Relaxed structures: amorphous Ni56Co25B19

A learned potential made each cell by melting and quenching, and DFT then relaxed it at 0 K.

A cell of the glass, with its volume free (19 B, 25 Co and 56 Ni atoms), relaxed in r2SCAN:
100
Lattice="9.9406 0 0 0 9.9406 0 0 0 9.9406" pbc="T T T"
Co 2.06 8.228 0.082
B 6.42 1.587 0.608
Co 0.659 6.347 0.571
Ni 8.862 7.966 0.557
Ni 8.211 2.547 0.68
Ni 1.182 3.853 0.667
Ni 4.989 5.922 0.665
B 7.544 6.396 0.746
B 2.437 2.209 0.919
Ni 8.818 4.804 0.959
Ni 7.918 0.172 1.07
Ni 0.501 1.38 1.126
Co 3.517 3.969 1.074
Ni 5.848 3.4 1.238
Co 4.277 8.062 1.242
Ni 2.816 0.242 1.361
Ni 2.769 6.189 1.556
Co 5.363 0.194 1.664
Ni 6.733 7.879 1.854
Ni 0.594 9.064 1.97
B 2.43 8.282 2.189
B 0.486 5.217 2.254
Ni 6.772 5.362 2.282
B 8.53 8.76 2.449
Ni 4.174 2.146 2.51
B 7.765 3.641 2.48
Ni 6.97 1.738 2.642
Ni 9.782 3.263 2.56
Co 8.809 6.625 2.676
Co 1.915 1.81 2.997
Ni 2.086 4.186 2.964
Co 9.171 0.837 3.117
Co 4.4 4.978 3.069
B 5.274 8.574 3.09
Ni 1.246 6.971 3.196
Ni 3.545 9.704 3.428
Ni 3.677 7.289 3.48
Ni 7.06 9.403 3.691
Co 6.013 3.464 3.77
Ni 5.948 6.846 3.96
Ni 9.491 8.392 4.159
Ni 1.174 0.099 4.348
Ni 0.184 5.073 4.254
Ni 8.432 2.98 4.388
Ni 5.283 1.29 4.551
B 7.345 1.292 4.561
Ni 7.7 5.314 4.613
Ni 3.516 3.274 4.712
Ni 2.519 5.599 4.789
Ni 0.908 2.589 4.947
Ni 4.965 8.859 5.071
Ni 2.443 8.275 5.258
Ni 7.675 7.753 5.442
Ni 9.074 0.731 5.494
Ni 3.016 0.981 5.506
Ni 5.489 4.606 5.609
B 9.094 4.391 5.742
Co 4.31 6.661 5.801
B 6.368 6.353 5.889
Ni 6.883 0.052 6.083
Co 6.843 2.558 6.149
B 2.479 2.744 6.401
Co 1.207 4.42 6.441
Co 9.505 6.388 6.377
Ni 0.351 8.774 6.365
B 3.846 8.302 6.735
Ni 9.207 2.865 6.893
Ni 3.494 4.702 6.937
Ni 0.978 1.205 7.041
Ni 4.514 2.52 6.999
Co 2.067 6.647 6.955
Ni 4.585 0.187 7.168
Co 7.69 4.693 7.178
Co 5.875 8.098 7.154
B 7.467 6.733 7.267
B 5.845 3.937 7.425
B 6.219 1.231 7.453
B 2.941 1.294 7.533
Ni 8.362 8.455 7.611
Ni 2.315 9.128 7.637
Ni 5.63 5.862 7.784
Ni 8.265 0.931 7.905
Ni 0.555 7.457 8.425
Co 2.334 3.155 8.454
Co 0.315 4.762 8.498
Co 3.897 7.247 8.558
Ni 6.628 2.641 8.743
B 8.446 3.759 8.892
Ni 8.541 6.261 8.86
Co 0.057 2.373 9.02
Co 4.542 4.109 9.024
Ni 6.272 0.182 9.126
Ni 0.063 9.707 9.14
Co 2.534 5.496 9.181
Ni 2.074 0.929 9.261
B 8.04 9.285 9.275
Ni 6.513 7.638 9.394
Co 4.068 9.39 9.371
Ni 6.83 4.865 9.554
Co 4.326 1.856 9.88

A cell of the glass, with its volume free (19 B, 25 Co and 56 Ni atoms), relaxed in r2SCAN:
100
Lattice="9.938 0 0 0 9.938 0 0 0 9.938" pbc="T T T"
Ni 5.932 5.544 0.092
Co 3.519 5.672 0.067
Ni 1.948 9.213 0.093
Co 0.084 7.409 0.185
Co 6.814 9.182 0.29
Ni 3.486 1.368 0.621
Co 6.183 1.638 0.564
Co 8.353 5.356 0.736
Ni 0.196 3.577 0.847
Ni 4.48 3.553 0.811
B 6.399 7.295 0.94
Ni 4.202 8.978 0.925
B 8.229 2.879 1.234
B 1.968 2.548 1.398
Ni 2.232 7.218 1.454
B 8.449 9.606 1.459
Ni 6.618 3.905 1.595
Ni 4.588 6.823 1.732
Ni 9.493 1.384 1.786
Co 2.344 4.622 1.842
Ni 8.255 7.611 1.77
B 6.883 0.204 2.064
Co 0.213 5.846 2.085
Co 0.394 8.833 2.05
Ni 2.027 0.686 2.502
Ni 4.876 0.678 2.569
B 5.316 2.809 2.616
Ni 6.745 6.049 2.723
Ni 6.066 8.435 2.679
Ni 8.637 4.112 2.831
Co 7.152 1.947 2.909
Co 3.372 2.662 2.904
Co 4.471 4.79 2.982
Ni 0.949 2.894 3.186
B 3.091 6.359 3.167
Co 3.201 8.587 3.303
Co 8.454 9.72 3.489
B 0.325 0.959 3.614
Ni 1.287 7.031 3.678
B 6.446 0.173 3.846
B 3.469 0.878 4.025
Ni 6.381 3.998 4.05
B 0.199 4.607 4.024
Co 8.715 6.827 4.049
Co 4.844 6.973 4.123
Co 2.314 4.688 4.216
Ni 0.868 9.176 4.308
Ni 8.92 2.189 4.404
Ni 5.238 1.994 4.588
Ni 4.88 9.435 4.894
Co 6.941 8.18 4.975
Ni 2.836 2.475 5.209
B 7.199 2.652 5.24
Ni 8.403 4.498 5.209
Ni 6.534 5.918 5.308
Ni 2.931 6.691 5.378
Ni 4.42 4.775 5.528
Ni 0.573 5.856 5.526
Ni 2.588 0.036 5.579
Ni 7.111 0.687 5.683
Ni 0.644 3.414 5.677
Co 9.004 8.827 5.742
Ni 0.405 1.033 5.836
Ni 1.307 8.011 6.383
Ni 4.955 7.415 6.485
Ni 8.408 6.597 6.588
Ni 4.406 1.118 6.674
B 3.944 3.195 6.749
Co 6.042 3.403 6.703
Ni 2.373 4.524 6.847
B 9.503 4.701 6.831
Ni 8.489 2.75 6.894
B 5.298 9.326 6.939
Co 2.197 2.118 7.456
Ni 7.008 8.591 7.467
Ni 8.707 0.42 7.558
Co 6.361 5.831 7.616
Ni 3.334 8.912 7.665
B 0.163 1.76 7.848
Ni 0.566 6.139 7.848
Ni 1.194 9.921 7.844
Ni 2.978 6.593 7.863
Ni 6.653 1.345 8.014
Ni 9.444 8.212 7.99
Ni 4.442 4.681 8.131
Ni 0.473 3.667 8.256
Co 8.29 4.86 8.428
B 1.543 7.919 8.471
Ni 4.47 2.384 8.611
B 2.982 0.74 8.734
Ni 4.99 0.069 8.891
Ni 5.145 7.557 9.04
Co 6.581 3.489 9.078
Co 7.734 7.117 9.226
Ni 8.609 2.188 9.355
Ni 2.509 3.532 9.487
B 3.172 7.69 9.577
Ni 1.17 1.555 9.714
Ni 9.39 9.761 9.752
Co 1.21 5.475 9.885

A cell of the glass, with its volume free (19 B, 25 Co and 56 Ni atoms), relaxed in r2SCAN:
100
Lattice="9.9197 0 0 0 9.9197 0 0 0 9.9197" pbc="T T T"
Ni 7.056 9.648 0.124
B 2.12 2.829 0.246
B 9.029 0.279 0.339
Ni 0.185 6.518 0.294
Co 8.375 2.908 0.584
Ni 2.548 7.307 0.585
Ni 0.821 9.098 0.659
Co 6.369 1.834 0.765
Ni 6.58 6.685 0.784
Ni 4.249 5.736 0.874
Ni 0.532 1.653 1.074
Ni 0.421 4.159 1.109
Co 6.264 4.29 1.172
Ni 4.698 0.397 1.283
Ni 8.664 8.233 1.52
B 1.615 5.791 1.578
Ni 2.72 4.128 1.747
B 4.383 7.649 1.701
Ni 2.77 1.721 1.925
Ni 2.88 9.125 1.918
Ni 8.407 5.595 2.035
Ni 6.294 8.634 2.011
Ni 8.366 0.902 2.129
Ni 4.898 2.766 2.403
B 7.043 2.624 2.494
Ni 0.893 7.492 2.508
B 4.491 4.708 2.662
B 7.383 7.199 2.755
Ni 0.934 0.193 2.903
Ni 8.889 3.255 2.928
Ni 5.481 6.401 2.863
Ni 3.051 6.343 3.016
Co 6.161 0.836 3.084
Co 1.14 2.555 3.407
Ni 0.817 5.174 3.39
Co 4.679 8.736 3.507
Ni 6.769 4.343 3.578
Co 3.153 3.392 3.869
Ni 7.854 9.16 3.879
Ni 3.817 0.929 3.955
B 8.688 4.907 3.983
Ni 8.879 6.888 3.985
Ni 2.401 8.665 4.114
Ni 9.386 1.248 4.411
B 1.531 6.881 4.395
B 7.329 1.093 4.696
Ni 4.758 4.936 4.73
Ni 6.542 7.279 4.698
Co 0.149 8.772 4.659
Co 5.556 2.417 4.759
Ni 4.158 7.242 5.104
Ni 1.866 0.92 5.286
Ni 7.821 2.927 5.285
Ni 9.865 3.905 5.261
Co 5.858 9.693 5.346
Ni 2.449 5.287 5.418
B 1.632 2.969 5.481
B 3.55 9.357 5.555
Ni 7.807 5.464 5.778
Ni 0.314 6.271 5.882
Co 3.573 3.053 5.978
Ni 8.28 0.385 6.286
Ni 2.216 7.712 6.278
Ni 8.306 7.919 6.279
Co 4.29 1.069 6.512
B 6.329 8.006 6.516
Co 5.912 3.959 6.607
Ni 0.226 1.918 6.718
Co 5.401 6.2 6.718
Ni 0.36 9.227 6.819
Co 6.48 1.742 6.908
Co 1.145 4.226 7.229
Ni 4.537 8.561 7.192
B 1.992 6.008 7.385
Ni 8.574 3.779 7.507
Ni 2.509 9.831 7.479
Ni 3.631 4.559 7.628
B 7.131 5.207 7.71
Co 6.675 9.514 7.782
B 4.677 2.75 7.882
Co 9.138 6.319 7.922
Ni 2.569 2.311 8.103
Ni 3.572 6.746 8.367
Ni 6.877 7.202 8.364
Co 1.284 7.789 8.455
Ni 8.271 1.38 8.587
Co 0.619 0.59 8.723
Co 4.941 0.876 8.825
Ni 6.537 3.153 8.809
Co 8.907 8.704 8.762
Ni 5.491 5.247 8.912
B 3.17 8.634 8.898
Co 0.353 2.87 8.979
B 0.078 4.831 8.999
Ni 2.08 4.968 9.424
Co 8.027 5.048 9.569
Co 2.708 0.569 9.806
B 8.266 7.102 9.829
Ni 4.887 8.302 9.799
Ni 4.161 3.112 9.86

A cell of the glass, with its volume free (19 B, 25 Co and 56 Ni atoms), relaxed in r2SCAN:
100
Lattice="9.9162 0 0 0 9.9162 0 0 0 9.9162" pbc="T T T"
Ni 2.331 2.756 0.332
B 0.831 4.363 0.464
Ni 4.937 6.532 0.649
B 2.754 6.994 0.643
Co 8.057 0.444 0.674
Ni 3.208 4.965 0.701
Ni 7.112 5.61 0.762
Ni 7.354 3.024 0.882
Co 5.675 0.351 1.091
Ni 9.826 2.407 1.133
B 8.766 6.809 1.149
Co 3.313 0.663 1.232
Ni 4.866 2.685 1.179
B 5.363 4.678 1.353
Ni 0.901 6.228 1.359
B 0.224 0.261 1.539
Co 6.624 8.033 1.679
Co 4.17 8.412 1.668
Ni 9.051 4.62 1.823
Ni 1.613 8.674 1.757
Ni 8.993 8.578 2.071
B 3.146 2.694 2.174
Co 1.665 4.044 2.28
B 7.325 9.726 2.562
Co 1.586 1.411 2.67
B 8.296 2.946 2.697
Ni 2.918 6.598 2.737
Ni 8.904 1.069 2.931
Co 6.549 1.72 2.905
Ni 6.645 4.19 2.859
Ni 4.119 4.344 2.865
Co 5.55 6.355 2.878
Ni 8.004 6.478 3.058
B 0.35 5.171 3.249
Ni 4.227 1.57 3.413
Ni 5.456 9.484 3.379
Co 0.419 7.142 3.524
Ni 2.965 9.448 3.45
Ni 0.106 3.127 3.841
B 4.222 7.827 3.836
Ni 0.552 9.421 3.851
Ni 2.704 3.039 4.267
Ni 1.819 5.156 4.517
Ni 7.613 9.789 4.594
Co 7.663 2.832 4.715
Co 6.166 7.73 4.659
Ni 4.217 5.859 4.783
Ni 5.214 3.498 4.886
Ni 9.116 5.064 4.864
Co 6.752 5.4 4.899
Ni 2.575 7.719 5
Co 1.921 0.996 5.116
Ni 5.81 1.253 5.269
Co 9.485 1.286 5.289
Co 8.431 7.553 5.278
Ni 4.106 9.545 5.458
Ni 0.671 6.817 5.764
B 3.539 4.108 5.854
Ni 0.639 9.142 6.222
Co 3.685 2.043 6.296
Co 1.557 3.281 6.312
B 6.957 3.906 6.327
B 8.631 9.429 6.3
B 6.427 6.775 6.396
Ni 4.615 7.496 6.559
Co 8.96 3.271 6.651
Ni 2.683 5.673 6.661
Ni 7.564 1.155 6.923
Ni 5.252 5.065 6.88
Co 8.017 5.698 6.942
Co 0.336 5.14 7.149
Ni 7.047 8.531 7.13
Co 5.611 2.747 7.28
Ni 2.65 0.222 7.432
Ni 5.266 0.251 7.448
Ni 0.522 1.34 7.407
Ni 2.123 7.766 7.475
Ni 9.448 7.445 7.652
B 3.939 8.694 7.905
B 2.229 2.135 8.096
Co 3.231 3.891 8.108
B 1.034 9.203 8.266
Ni 8.976 9.64 8.316
Ni 7.406 4.062 8.463
Co 6.369 6.434 8.5
Ni 3.846 6.545 8.609
Ni 0.669 3.397 8.662
B 6.977 9.82 8.797
Ni 8.634 2.025 8.886
Ni 3.947 1.555 8.994
Ni 1.643 5.789 8.99
Ni 6.29 1.709 9.18
Ni 5.228 4.295 9.309
Co 9.164 5.704 9.332
Ni 5.412 8.571 9.264
Ni 7.846 7.924 9.6
Ni 2.853 8.745 9.554
Ni 1.148 0.658 9.728
B 8.922 3.776 9.809
Ni 0.358 8.078 9.787
